Relaxed crystal structures

Pt3C (R-3m), relaxed in r2SCAN:
{"group": "R-3m", "cell": {"a": 2.671, "c": 51.525}, "sites": [["Pt", "6c", 0, 0, 0.0252], ["Pt", "6c", 0, 0, 0.1217], ["Pt", "6c", 0, 0, 0.2602], ["C", "6c", 0, 0, 0.1627]]}

Pt3C (P-3), relaxed in r2SCAN:
{"group": "P-3", "cell": {"a": 4.839, "c": 44.684}, "sites": [["Pt", "6g", 0.6667, 0, 0.0254], ["Pt", "2c", 0, 0, 0.0762], ["Pt", "2d", "1/3", "2/3", 0.0762], ["Pt", "2d", "2/3", "1/3", 0.0762], ["Pt", "6g", 0.3333, 0, 0.1269], ["Pt", "6g", 0.6667, 0, 0.1778], ["Pt", "2c", 0, 0, 0.2286], ["Pt", "2d", "1/3", "2/3", 0.2286], ["Pt", "2d", "2/3", "1/3", 0.2285], ["Pt", "6g", 0.3334, 0, 0.2791], ["Pt", "6g", 0.6667, -0.0002, 0.3296], ["Pt", "2c", 0, 0, 0.3809], ["Pt", "2d", "1/3", "2/3", 0.3809], ["Pt", "2d", "2/3", "1/3", 0.3808], ["C", "2c", 0, 0, 0.4607], ["C", "6g", 0.5, 0.0001, 0.4608], ["C", "2d", "1/3", "2/3", 0.4607], ["C", "6g", 0.8333, 0.6666, 0.4607]]}

Pt3C (P-1), relaxed in r2SCAN:
{"group": "P-1", "cell": {"a": 4.867, "b": 3.932, "c": 62.982, "alpha": 90.66, "beta": 89.72, "gamma": 114.59}, "sites": [["Pt", "2i", 0.2998, 0.1512, 0.007], ["Pt", "2i", 0.8995, 0.4538, 0.021], ["Pt", "2i", 0.4991, 0.7563, 0.0349], ["Pt", "2i", 0.0989, 0.0587, 0.0489], ["Pt", "2i", 0.6986, 0.3613, 0.0629], ["Pt", "2i", 0.2982, 0.6638, 0.0768], ["Pt", "2i", 0.8981, 0.9664, 0.0908], ["Pt", "2i", 0.498, 0.2691, 0.1048], ["Pt", "2i", 0.0978, 0.5715, 0.1187], ["Pt", "2i", 0.6974, 0.8741, 0.1327], ["Pt", "2i", 0.297, 0.1766, 0.1467], ["Pt", "2i", 0.8967, 0.4792, 0.1606], ["Pt", "2i", 0.496, 0.7816, 0.1746], ["Pt", "2i", 0.0956, 0.0839, 0.1886], ["Pt", "2i", 0.6955, 0.3864, 0.2025], ["Pt", "2i", 0.296, 0.6892, 0.2165], ["Pt", "2i", 0.8962, 0.9915, 0.2304], ["Pt", "2i", 0.4963, 0.2942, 0.2445], ["Pt", "2i", 0.0977, 0.5975, 0.2585], ["Pt", "2i", 0.6977, 0.9003, 0.2723], ["Pt", "2i", 0.2959, 0.2036, 0.2865], ["Pt", "2i", 0.8929, 0.5041, 0.3003], ["Pt", "2i", 0.4905, 0.8074, 0.3143], ["Pt", "2i", 0.0877, 0.1087, 0.3283], ["Pt", "2i", 0.6798, 0.4064, 0.342], ["Pt", "2i", 0.2754, 0.7073, 0.3571], ["Pt", "2i", 0.8788, 1.0071, 0.3699], ["Pt", "2i", 0.4766, 0.3032, 0.3846], ["Pt", "2i", 0.0892, 0.609, 0.4003], ["Pt", "2i", 0.6868, 0.8827, 0.4117], ["C", "2i", 0.386, 0.0321, 0.4947], ["C", "2i", 0.885, 0.0285, 0.4946], ["C", "2i", 0.4298, 0.1578, 0.4734], ["C", "2i", 0.9269, 0.1487, 0.4732], ["C", "2i", 0.7008, 0.2176, 0.4627], ["C", "2i", 0.2006, 0.2176, 0.4625], ["C", "2i", 0.7489, 0.3587, 0.4416], ["C", "2i", 0.2507, 0.3613, 0.4415], ["C", "2i", 0.5391, 0.4777, 0.4325], ["C", "2i", 1.0144, 0.4013, 0.4299]]}

Pt3C (C2/m), relaxed in r2SCAN:
{"group": "C2/m", "cell": {"a": 4.867, "b": 8.244, "c": 56.452, "beta": 92.04}, "sites": [["Pt", "4i", 0.0233, 0, 0.0606], ["Pt", "4i", 0.0707, 0, 0.182], ["Pt", "4i", 0.1126, 0, 0.3033], ["Pt", "4i", 0.1726, 0, 0.6159], ["Pt", "4i", 0.2315, 0, 0.7373], ["Pt", "4i", 0.2788, 0, 0.8584], ["Pt", "4i", 0.3258, 0, 0.9798], ["Pt", "4i", 0.3719, 0, 0.1011], ["Pt", "4i", 0.4193, 0, 0.2224], ["Pt", "4i", 0.4602, 0, 0.3436], ["Pt", "8j", 0.0231, 0.3334, 0.0607], ["Pt", "8j", 0.0382, 0.1692, 0.6556], ["Pt", "8j", 0.0705, 0.3332, 0.182], ["Pt", "8j", 0.08, 0.1668, 0.7776], ["Pt", "8j", 0.115, 0.3334, 0.3033], ["Pt", "8j", 0.128, 0.1666, 0.8989], ["Pt", "8j", 0.1669, 0.3377, 0.6127], ["Pt", "8j", 0.1744, 0.1667, 0.0202], ["Pt", "8j", 0.221, 0.1667, 0.1415], ["Pt", "8j", 0.2319, 0.3331, 0.7371], ["C", "4i", 0.0964, 0, 0.4307], ["C", "4i", 0.1073, 0, 0.4559], ["C", "4i", 0.1273, 0, 0.5063], ["C", "4i", 0.1378, 0, 0.5315], ["C", "4i", 0.1586, 0, 0.5813], ["C", "4i", 0.3408, 0, 0.4171], ["C", "4i", 0.3619, 0, 0.4686], ["C", "4i", 0.3721, 0, 0.4937], ["C", "4i", 0.3937, 0, 0.5441], ["C", "4i", 0.4035, 0, 0.5693]]}

Pt3C (P21/m), relaxed in r2SCAN:
{"group": "P2_1/m", "cell": {"a": 3.869, "b": 4.094, "c": 70.08, "beta": 89}, "sites": [["Pt", "2e", -0.0045, 0.25, 0.0139], ["Pt", "2e", 0.4956, 0.75, 0.0139], ["Pt", "2e", -0.0133, 0.75, 0.0417], ["Pt", "2e", 0.4868, 0.25, 0.0417], ["Pt", "2e", -0.022, 0.25, 0.0695], ["Pt", "2e", 0.4779, 0.75, 0.0695], ["Pt", "2e", -0.0308, 0.75, 0.0973], ["Pt", "2e", 0.469, 0.25, 0.0973], ["Pt", "2e", -0.0398, 0.25, 0.1251], ["Pt", "2e", 0.4603, 0.75, 0.1251], ["Pt", "2e", -0.0487, 0.75, 0.1529], ["Pt", "2e", 0.4516, 0.25, 0.1529], ["Pt", "2e", -0.0574, 0.25, 0.1807], ["Pt", "2e", 0.4426, 0.75, 0.1806], ["Pt", "2e", -0.066, 0.75, 0.2084], ["Pt", "2e", 0.4336, 0.25, 0.2085], ["Pt", "2e", -0.075, 0.25, 0.2362], ["Pt", "2e", 0.425, 0.75, 0.2363], ["Pt", "2e", -0.0843, 0.75, 0.2641], ["Pt", "2e", 0.4164, 0.25, 0.264], ["Pt", "2e", -0.0935, 0.25, 0.292], ["Pt", "2e", 0.4072, 0.75, 0.2917], ["Pt", "2e", -0.1015, 0.75, 0.3195], ["Pt", "2e", 0.396, 0.25, 0.3197], ["Pt", "2e", -0.1121, 0.25, 0.347], ["Pt", "2e", 0.3873, 0.75, 0.3476], ["Pt", "2e", -0.1228, 0.75, 0.3757], ["Pt", "2e", 0.3822, 0.25, 0.3748], ["Pt", "2e", -0.141, 0.25, 0.4049], ["Pt", "2e", 0.3936, 0.75, 0.4031], ["C", "4f", 0.4465, 0.5819, 0.4917], ["C", "4f", 0.3401, 0.418, 0.4752], ["C", "4f", 0.2352, 0.5813, 0.4586], ["C", "4f", 0.1314, 0.4179, 0.4421], ["C", "4f", 0.0231, 0.5778, 0.4249]]}

Pt3C (P-3m1), relaxed in r2SCAN:
{"group": "P-3m1", "cell": {"a": 2.705, "c": 81.621}, "sites": [["Pt", "2d", "1/3", "2/3", 0.0145], ["Pt", "2c", 0, 0, 0.0435], ["Pt", "2d", "2/3", "1/3", 0.0725], ["Pt", "2d", "1/3", "2/3", 0.1015], ["Pt", "2c", 0, 0, 0.1305], ["Pt", "2d", "2/3", "1/3", 0.1595], ["Pt", "2d", "1/3", "2/3", 0.1885], ["Pt", "2c", 0, 0, 0.2174], ["Pt", "2d", "2/3", "1/3", 0.2464], ["Pt", "2d", "1/3", "2/3", 0.2754], ["Pt", "2c", 0, 0, 0.3044], ["Pt", "2d", "2/3", "1/3", 0.3334], ["Pt", "2d", "1/3", "2/3", 0.3624], ["Pt", "2c", 0, 0, 0.3916], ["Pt", "2d", "2/3", "1/3", 0.4216], ["C", "2d", "2/3", "1/3", 0.4469], ["C", "2c", 0, 0, 0.4529], ["C", "2c", 0, 0, 0.4718], ["C", "2d", "1/3", "2/3", 0.4781], ["C", "2d", "1/3", "2/3", 0.4969]]}

Pt3C (Pnma), relaxed in r2SCAN:
{"group": "Pnma", "cell": {"a": 5.52, "b": 7.501, "c": 5.394}, "sites": [["Pt", "4c", 0.0547, 0.25, 0.7254], ["Pt", "8d", 0.1823, 0.069, 0.1925], ["C", "4c", 0.9685, 0.25, 0.3774]]}

Re3C (Pnma), no spin, relaxed in r2SCAN:
{"group": "Pnma", "cell": {"a": 5.283, "b": 7.654, "c": 4.842}, "sites": [["Re", "4c", 0.0369, 0.25, 0.8297], ["Re", "8d", 0.191, 0.0734, 0.3329], ["C", "4c", 0.8897, 0.25, 0.424]]}

Pt3C (C2/m), relaxed in r2SCAN:
{"group": "C2/m", "cell": {"a": 147.012, "b": 2.641, "c": 3.387, "beta": 91.11}, "sites": [["Pt", "4i", 0.0456, 0, 0.0976], ["Pt", "4i", 0.0693, 0, 0.096], ["Pt", "4i", 0.0926, 0, 0.1174], ["Pt", "4i", 0.1159, 0, 0.1385], ["Pt", "4i", 0.1392, 0, 0.1569], ["Pt", "4i", 0.1625, 0, 0.1769], ["Pt", "4i", 0.1859, 0, 0.1964], ["Pt", "4i", 0.2092, 0, 0.2158], ["Pt", "4i", 0.2325, 0, 0.2354], ["Pt", "4i", 0.2558, 0, 0.2549], ["Pt", "4i", 0.2792, 0, 0.2744], ["Pt", "4i", 0.3025, 0, 0.294], ["Pt", "4i", 0.3258, 0, 0.3133], ["Pt", "4i", 0.3491, 0, 0.3331], ["Pt", "4i", 0.3724, 0, 0.3527], ["Pt", "4i", 0.3958, 0, 0.371], ["Pt", "4i", 0.4191, 0, 0.3958], ["Pt", "4i", 0.4424, 0, 0.4031], ["C", "4i", 0.0091, 0, 0.8927], ["C", "4i", 0.0183, 0, 0.7841], ["C", "4i", 0.0367, 0, 0.5673], ["C", "4i", 0.468, 0, 0.3823], ["C", "4i", 0.4772, 0, 0.27], ["C", "4i", 0.4954, 0, 0.0539]]}

Pt3C (C2/m), no spin, relaxed in r2SCAN:
{"group": "C2/m", "cell": {"a": 4.827, "b": 8.085, "c": 58.434, "beta": 91.19}, "sites": [["Pt", "4i", 0.2553, 0, 0.0205], ["Pt", "8j", 0.2552, 0.3334, 0.0204], ["Pt", "4i", 0.7657, 0, 0.0613], ["Pt", "8j", 0.7657, 0.3334, 0.0614], ["Pt", "4i", 0.2762, 0, 0.1023], ["Pt", "8j", 0.2761, 0.3333, 0.1022], ["Pt", "4i", 0.7866, 0, 0.1431], ["Pt", "8j", 0.7866, 0.3333, 0.1431], ["Pt", "4i", 0.297, 0, 0.184], ["Pt", "8j", 0.2969, 0.3332, 0.184], ["Pt", "4i", 0.8073, 0, 0.2249], ["Pt", "8j", 0.8072, 0.333, 0.2248], ["Pt", "4i", 0.3174, 0, 0.2654], ["Pt", "8j", 0.3175, 0.333, 0.2658], ["Pt", "4i", 0.8276, 0, 0.3066], ["Pt", "8j", 0.8276, 0.3338, 0.3064], ["Pt", "4i", 0.3377, 0, 0.3474], ["Pt", "8j", 0.3378, 0.3314, 0.3478], ["Pt", "4i", 0.8467, 0, 0.3878], ["Pt", "8j", 0.8477, 0.3361, 0.3909], ["C", "4i", 0.8553, 0, 0.4213], ["C", "4i", 0.3549, 0, 0.4198], ["C", "4i", 0.1083, 0, 0.433], ["C", "4i", 0.6081, 0, 0.433], ["C", "4i", 0.1149, 0, 0.4573], ["C", "4i", 0.6138, 0, 0.4573], ["C", "4i", 0.3673, 0, 0.4697], ["C", "4i", 0.8675, 0, 0.4695], ["C", "4i", 0.3732, 0, 0.4939], ["C", "4i", 0.8737, 0, 0.4938]]}
